Computed properties of FrCrS2 (R-3m)

FrCrS2 was derived from FrCrSe2 (R-3m; itself a constructed crystal) by replacing Se by S.

Structure relaxed by HSE06 in our DFT code. Also run on that structure: PBEsol+SOC (VASP). Relaxed separately: r2SCAN (our DFT code) and MS2 (VASP).

Computing times, on virtual CPUs of a shared AMD EPYC server
Method | k-points | One run
HSE06 (our DFT code) | 4×4×4 | 63 s on 1 CPU
r2SCAN (our DFT code) | 11×11×11 | 1.7 min on 1 CPU
PBEsol+SOC (VASP) | 11×11×11 | not given
MS2 (VASP) | 11×11×11 | not given
One run is the wall time to compute the 4-atom cell from scratch, at fixed geometry with those k-points, plus any analysis of its bands, orbitals and charges, which differs between methods. Semilocal runs correct the energies, forces and stresses of HSE06 (our DFT code) for a coarse k-mesh, and a single run's time leaves them out.

The formation energy's elemental references include the S8 molecule. The HSE06 k-mesh is coarse, which can put its gap about 0.05 eV off. Bulk FrCrS2 was computed with parallel spins. At its relaxed geometry under PBEsol, the lower of two antiparallel starts ends within 15 meV per magnetic atom, so the true order is left open.

data_FrCrS2
_symmetry_space_group_name_H-M 'R-3m'
_symmetry_Int_Tables_number 166
_cell_length_a 3.749
_cell_length_b 3.749
_cell_length_c 23.428
_cell_angle_alpha 90
_cell_angle_beta 90
_cell_angle_gamma 120
loop_
_atom_site_label
_atom_site_fract_x
_atom_site_fract_y
_atom_site_fract_z
Cr1 0 0 0.5
S1 0 0 0.2187
Fr1 0 0 0

Cr has 6 S at 2.48 Å.

At 0 K, PBEsol in our DFT code finds no imaginary vibration at the zone centre.

Property | HSE06 | r2SCAN | PBEsol+SOC | MS2
Band gap (eV) | 2.11 | 1.59 | 0.80 | 1.49
Formation energy (eV/atom) | −1.043 | −1.121 | n/a | −1.016
Spin moment per atom (μB) | 0.75 | 0.75 | 0.75 | 0.75
Volume per atom (Å³) | 23.76 | 23.96 | n/a | 23.39
Bulk modulus (GPa) | 56 | 57 | n/a | n/a
Harmonic-mean electron mass (m_e) | 0.437 | 0.488 | n/a | 0.464
Harmonic-mean hole mass (m_e) | 0.63 | 1.03 | n/a | 0.71
Shear modulus (GPa) | 36 | 36 | n/a | n/a
Debye temperature from elasticity (K) | 284 | 284 | n/a | n/a